Relaxed surfaces of MnB4 (Pnnm)

Miller indices refer to the conventional cell with roughly a = 4.6 Å, b = 5.3 Å, c = 2.9 Å. A slab's termination, or an adsorbate's site, needn't be the most stable one. Unless it was free, the lattice is the bulk crystal's, which may come from another functional.

A (101) slab with B2Mn beyond the crystal's formula (B38Mn10, net moment 3 μB), relaxed in r2SCAN:
48
Lattice="5.3359 0 0 0 5.4529 0 0 0 25.3406" pbc="T T F"
B 1.024 0.123 7.336
B 4.745 5.283 7.46
B 4.469 3.611 7.612
B 3.259 2.526 7.778
Mn 0.009 1.805 7.929
B 0.777 3.922 7.883
Mn 2.735 4.584 7.94
B 2.027 1.235 8.139
B 3.657 0.923 8.259
B 1.01 1.513 9.621
B 1.645 4.17 9.572
B 4.662 1.193 9.837
B 3.304 3.857 9.872
Mn 2.662 0.487 10.234
Mn 0.008 3.248 10.335
B 1.988 2.625 10.636
B 0.688 5.338 10.581
B 4.358 5.059 10.74
B 3.639 2.341 10.781
B 1.691 0.208 12.07
B 0.979 2.937 12.097
B 4.639 2.655 12.275
B 3.359 5.382 12.25
Mn 2.668 2.021 12.67
Mn 0 4.748 12.67
B 0.696 1.387 13.065
B 1.977 4.113 13.09
B 4.357 1.106 13.243
B 3.645 3.834 13.27
B 1.697 1.701 14.56
B 0.978 4.437 14.6
B 3.348 1.417 14.705
B 4.648 4.158 14.759
Mn 5.328 0.795 15.005
Mn 2.674 3.556 15.106
B 2.032 0.185 15.469
B 0.674 2.85 15.504
B 4.326 2.53 15.72
B 3.691 5.326 15.769
B 1.679 3.119 17.082
B 3.309 2.807 17.202
Mn 5.327 2.238 17.412
Mn 2.601 4.912 17.401
B 4.559 0.12 17.458
B 2.077 1.517 17.563
B 0.867 0.432 17.728
B 0.591 4.212 17.88
B 4.312 3.919 18.004
